Relaxed structures: Pm-3m NiAl(110) on P-3m1 BaMg2P2(0001)

11 cells of NiAl(110) on 8 of BaMg2P2(0001), with [2-21] along [11-20]; the film is strained by +4.9% and −1.6% in the plane and −0.1% along its normal. The learned potential PET-MAD placed the film on the substrate, for up to three pairs of terminations. DFT then relaxed up to 6 Å on each side of the interface, with the rest of the substrate held and the rest of the film rigid, and the same atoms of each slab alone.

The interface (66 Al, 24 Ba, 48 Mg, 66 Ni and 48 P atoms), relaxed in r2SCAN+rVV10:
252
Lattice="8.7 0 0 0 15.0689 0 0 0 46.08" pbc="T T F"
Mg 2.169 1.257 6.532
Mg 6.519 1.257 6.532
Mg 4.344 5.025 6.532
Mg 8.694 5.025 6.532
Mg 2.169 8.792 6.532
Mg 6.519 8.792 6.532
Mg 4.344 12.559 6.532
Mg 8.694 12.559 6.532
P 4.346 2.511 7.084
P 8.696 2.511 7.084
P 2.171 6.279 7.084
P 6.521 6.279 7.084
P 4.346 10.046 7.084
P 8.696 10.046 7.084
P 2.171 13.813 7.084
P 6.521 13.813 7.084
Ba 0.001 0.003 9.265
Ba 4.351 0.003 9.265
Ba 2.176 3.77 9.265
Ba 6.526 3.77 9.265
Ba 0.001 7.538 9.265
Ba 4.351 7.538 9.265
Ba 2.176 11.305 9.265
Ba 6.526 11.305 9.265
P 2.175 1.256 11.35
P 6.525 1.256 11.35
P 0 5.023 11.35
P 4.35 5.023 11.35
P 2.175 8.79 11.35
P 6.525 8.79 11.35
P 0 12.557 11.35
P 4.35 12.557 11.35
Mg 0 2.511 12.109
Mg 4.35 2.511 12.109
Mg 2.175 6.279 12.109
Mg 6.525 6.279 12.109
Mg 0 10.046 12.109
Mg 4.35 10.046 12.109
Mg 2.175 13.813 12.109
Mg 6.525 13.813 12.109
Mg 2.175 1.256 13.967
Mg 6.525 1.256 13.967
Mg 0 5.023 13.967
Mg 4.35 5.023 13.967
Mg 2.175 8.79 13.967
Mg 6.525 8.79 13.967
Mg 0 12.557 13.967
Mg 4.35 12.557 13.967
P 0 2.511 14.725
P 4.35 2.511 14.725
P 2.175 6.279 14.725
P 6.525 6.279 14.725
P 0 10.046 14.725
P 4.35 10.046 14.725
P 2.175 13.813 14.725
P 6.525 13.813 14.725
Ba 0 0 16.827
Ba 4.35 0 16.827
Ba 2.175 3.767 16.827
Ba 6.525 3.767 16.827
Ba 0 7.535 16.827
Ba 4.35 7.535 16.827
Ba 2.175 11.302 16.827
Ba 6.525 11.302 16.827
P 2.175 1.256 18.929
P 6.525 1.256 18.929
P 0 5.023 18.929
P 4.35 5.023 18.929
P 2.175 8.79 18.929
P 6.525 8.79 18.929
P 0 12.557 18.929
P 4.35 12.557 18.929
Mg 0 2.511 19.688
Mg 4.35 2.511 19.688
Mg 2.175 6.279 19.688
Mg 6.525 6.279 19.688
Mg 0 10.046 19.688
Mg 4.35 10.046 19.688
Mg 2.175 13.813 19.688
Mg 6.525 13.813 19.688
Mg 2.175 1.256 21.545
Mg 6.525 1.256 21.545
Mg 0 5.023 21.545
Mg 4.35 5.023 21.545
Mg 2.175 8.79 21.545
Mg 6.525 8.79 21.545
Mg 0 12.557 21.545
Mg 4.35 12.557 21.545
P 0 2.511 22.304
P 4.35 2.511 22.304
P 2.175 6.279 22.304
P 6.525 6.279 22.304
P 0 10.046 22.304
P 4.35 10.046 22.304
P 2.175 13.813 22.304
P 6.525 13.813 22.304
Ba 2.225 3.841 24.309
Ba 6.525 11.266 24.316
Ba 4.359 15.032 24.3
Ba 8.638 0.06 24.357
Ba 4.314 7.506 24.406
Ba 6.608 3.776 24.451
Ba 8.69 7.557 24.486
Ba 2.106 11.316 24.518
P 2.291 1.264 26.003
P 6.347 8.849 26.313
P 4.449 4.996 26.354
P 8.543 12.589 26.449
P 0.096 5.05 26.482
P 2 8.799 26.946
Mg 4.327 2.487 27.101
P 6.725 1.338 27.223
Mg 0.552 2.574 27.232
Mg 6.417 13.776 27.168
Mg 1.678 14.227 27.239
Mg 2.35 6.164 27.312
Mg 6.583 6.295 27.269
Mg 4.223 9.999 27.269
Mg 8.343 10.113 27.316
P 4.02 12.707 27.515
Ni 0.024 12.669 28.886
Al 0.047 5.098 29.133
Ni 5.54 1.716 29.324
Ni 3.151 8.527 29.306
Al 0.785 7.839 29.438
Al 5.696 9.098 29.444
Ni 4.948 13.788 29.418
Al 3.189 1.036 29.471
Al 3.933 3.803 29.544
Al 4.719 6.481 29.512
Al 1.637 10.583 29.46
Ni 4.086 11.268 29.483
Al 6.503 11.838 29.517
Al 7.249 14.746 29.518
Ni 0.921 0.295 29.609
Al 7.901 2.376 29.56
Ni 1.578 3.05 29.629
Ni 6.358 4.542 29.632
Al 2.457 13.255 29.576
Ni 7.151 7.088 29.674
Ni 2.352 5.748 29.757
Ni 7.992 9.844 29.753
Al 5.205 0.284 31.391
Al 3.655 9.857 31.418
Ni 7.592 0.96 31.496
Al 1.238 1.664 31.547
Ni 3.615 2.314 31.519
Al 5.958 3.017 31.452
Ni 8.316 3.803 31.477
Ni 4.37 5.126 31.539
Ni 0.44 6.404 31.49
Al 2.819 7.225 31.492
Ni 5.225 7.834 31.539
Ni 1.273 9.216 31.471
Ni 6.024 10.546 31.503
Al 8.427 11.317 31.495
Ni 2.142 11.895 31.532
Al 4.457 12.616 31.505
Ni 6.788 13.308 31.487
Al 0.468 13.946 31.452
Ni 2.838 14.674 31.51
Al 2.016 4.35 31.592
Al 6.75 5.78 31.587
Al 7.595 8.473 31.588
Ni 0.83 0.286 33.518
Al 3.216 0.973 33.52
Ni 5.581 1.657 33.479
Al 7.945 2.356 33.498
Al 4 3.711 33.522
Ni 6.365 4.378 33.505
Al 0.056 5.08 33.536
Ni 2.431 5.79 33.502
Al 4.808 6.469 33.537
Al 0.879 7.829 33.506
Ni 3.243 8.53 33.487
Al 5.617 9.199 33.527
Ni 7.993 9.893 33.526
Al 1.669 10.562 33.515
Ni 4.067 11.229 33.503
Al 6.407 11.945 33.511
Ni 0.065 12.642 33.502
Al 2.436 13.299 33.515
Ni 4.764 14.022 33.506
Al 7.157 14.681 33.504
Ni 1.605 3.019 33.572
Ni 7.23 7.128 33.567
Al 5.206 0.292 35.521
Ni 7.578 0.977 35.532
Al 1.251 1.661 35.521
Ni 3.623 2.347 35.532
Al 5.997 3.031 35.521
Ni 8.369 3.717 35.532
Al 2.042 4.401 35.521
Ni 4.414 5.087 35.532
Al 6.788 5.771 35.521
Ni 0.46 6.457 35.532
Al 2.833 7.141 35.521
Ni 5.205 7.827 35.532
Al 7.579 8.511 35.521
Ni 1.251 9.197 35.532
Al 3.624 9.881 35.521
Ni 5.996 10.566 35.532
Al 8.369 11.251 35.521
Ni 2.042 11.936 35.532
Al 4.415 12.621 35.521
Ni 6.787 13.306 35.532
Al 0.46 13.991 35.521
Ni 2.832 14.676 35.532
Ni 0.858 0.29 37.496
Al 3.23 0.976 37.548
Ni 5.604 1.66 37.496
Al 7.976 2.346 37.548
Ni 1.649 3.03 37.496
Al 4.021 3.716 37.548
Ni 6.394 4.4 37.496
Al 0.067 5.086 37.548
Ni 2.44 5.77 37.496
Al 4.812 6.456 37.548
Ni 7.185 7.14 37.496
Al 0.858 7.826 37.548
Ni 3.231 8.51 37.496
Al 5.603 9.196 37.548
Ni 7.976 9.88 37.496
Al 1.648 10.566 37.548
Ni 4.022 11.25 37.496
Al 6.394 11.935 37.548
Ni 0.067 12.62 37.496
Al 2.439 13.305 37.548
Ni 4.813 13.989 37.496
Al 7.185 14.675 37.548
Ni 7.58 0.976 39.469
Ni 3.626 2.346 39.469
Ni 8.371 3.715 39.469
Ni 4.417 5.085 39.469
Ni 0.462 6.455 39.469
Ni 5.207 7.825 39.469
Ni 1.253 9.195 39.469
Ni 5.998 10.565 39.469
Ni 2.044 11.935 39.469
Ni 6.789 13.305 39.469
Ni 2.835 14.675 39.469
Al 5.208 0.292 39.583
Al 1.253 1.662 39.583
Al 5.999 3.032 39.583
Al 2.044 4.402 39.583
Al 6.79 5.772 39.583
Al 2.835 7.142 39.583
Al 7.581 8.512 39.583
Al 3.626 9.882 39.583
Al 8.372 11.252 39.583
Al 4.417 12.622 39.583
Al 0.463 13.991 39.583

The strained slab of Pm-3m NiAl(110) alone (66 Al and 66 Ni atoms), relaxed in r2SCAN+rVV10:
132
Lattice="8.7 0 0 0 15.0689 0 0 0 24" pbc="T T F"
Al 3.23 0.989 6.912
Al 7.976 2.359 6.912
Al 4.021 3.729 6.912
Al 0.067 5.099 6.912
Al 4.812 6.469 6.912
Al 0.857 7.839 6.912
Al 5.603 9.209 6.912
Al 1.648 10.579 6.912
Al 6.394 11.949 6.912
Al 2.439 13.318 6.912
Al 7.185 14.688 6.912
Ni 0.858 0.304 7.073
Ni 5.603 1.674 7.073
Ni 1.649 3.044 7.073
Ni 6.394 4.414 7.073
Ni 2.439 5.784 7.073
Ni 7.185 7.154 7.073
Ni 3.23 8.524 7.073
Ni 7.976 9.893 7.073
Ni 4.021 11.263 7.073
Ni 0.067 12.633 7.073
Ni 4.812 14.003 7.073
Al 5.208 0.304 8.983
Ni 7.581 0.989 8.993
Al 1.253 1.674 8.983
Ni 3.626 2.359 8.993
Al 5.999 3.044 8.983
Ni 8.372 3.729 8.993
Al 2.044 4.414 8.983
Ni 4.417 5.099 8.993
Al 6.79 5.784 8.983
Ni 0.463 6.468 8.993
Al 2.835 7.154 8.983
Ni 5.208 7.838 8.993
Al 7.581 8.523 8.983
Ni 1.254 9.208 8.993
Al 3.626 9.893 8.983
Ni 5.999 10.578 8.993
Al 8.372 11.263 8.983
Ni 2.044 11.948 8.993
Al 4.417 12.633 8.983
Ni 6.79 13.318 8.993
Al 0.463 14.003 8.983
Ni 2.835 14.688 8.993
Ni 0.858 0.304 10.99
Al 3.231 0.989 11.002
Ni 5.604 1.674 10.99
Al 7.976 2.359 11.002
Ni 1.649 3.043 10.99
Al 4.021 3.729 11.002
Ni 6.394 4.413 10.99
Al 0.067 5.099 11.002
Ni 2.44 5.783 10.99
Al 4.812 6.468 11.002
Ni 7.185 7.153 10.99
Al 0.858 7.838 11.002
Ni 3.231 8.523 10.99
Al 5.603 9.208 11.002
Ni 7.976 9.893 10.99
Al 1.649 10.578 11.002
Ni 4.022 11.263 10.99
Al 6.394 11.948 11.002
Ni 0.067 12.633 10.99
Al 2.44 13.318 11.002
Ni 4.813 14.003 10.99
Al 7.185 14.688 11.002
Al 5.208 0.303 13.001
Ni 7.58 0.989 13.012
Al 1.253 1.673 13.001
Ni 3.625 2.359 13.012
Al 5.999 3.043 13.001
Ni 8.371 3.729 13.012
Al 2.044 4.413 13.001
Ni 4.416 5.099 13.012
Al 6.79 5.783 13.001
Ni 0.462 6.469 13.012
Al 2.835 7.153 13.001
Ni 5.207 7.839 13.012
Al 7.58 8.523 13.001
Ni 1.252 9.209 13.012
Al 3.626 9.893 13.001
Ni 5.998 10.578 13.012
Al 8.371 11.263 13.001
Ni 2.043 11.948 13.012
Al 4.417 12.633 13.001
Ni 6.789 13.318 13.012
Al 0.462 14.003 13.001
Ni 2.834 14.688 13.012
Ni 0.86 0.302 14.976
Al 3.232 0.988 15.029
Ni 5.605 1.672 14.976
Al 7.978 2.358 15.029
Ni 1.651 3.042 14.976
Al 4.023 3.728 15.029
Ni 6.396 4.412 14.976
Al 0.068 5.098 15.029
Ni 2.442 5.782 14.976
Al 4.814 6.468 15.029
Ni 7.187 7.152 14.976
Al 0.859 7.838 15.029
Ni 3.233 8.522 14.976
Al 5.605 9.208 15.029
Ni 7.978 9.892 14.976
Al 1.65 10.578 15.029
Ni 4.024 11.262 14.976
Al 6.396 11.947 15.029
Ni 0.069 12.632 14.976
Al 2.441 13.317 15.029
Ni 4.814 14.001 14.976
Al 7.187 14.687 15.029
Ni 7.582 0.988 16.949
Ni 3.628 2.357 16.949
Ni 8.373 3.727 16.949
Ni 4.418 5.097 16.949
Ni 0.464 6.467 16.949
Ni 5.209 7.837 16.949
Ni 1.255 9.207 16.949
Ni 6 10.577 16.949
Ni 2.046 11.947 16.949
Ni 6.791 13.317 16.949
Ni 2.837 14.687 16.949
Al 5.21 0.304 17.063
Al 1.255 1.674 17.063
Al 6.001 3.044 17.063
Al 2.046 4.414 17.063
Al 6.792 5.784 17.063
Al 2.837 7.154 17.063
Al 7.583 8.524 17.063
Al 3.628 9.894 17.063
Al 8.374 11.264 17.063
Al 4.419 12.633 17.063
Al 0.464 14.003 17.063
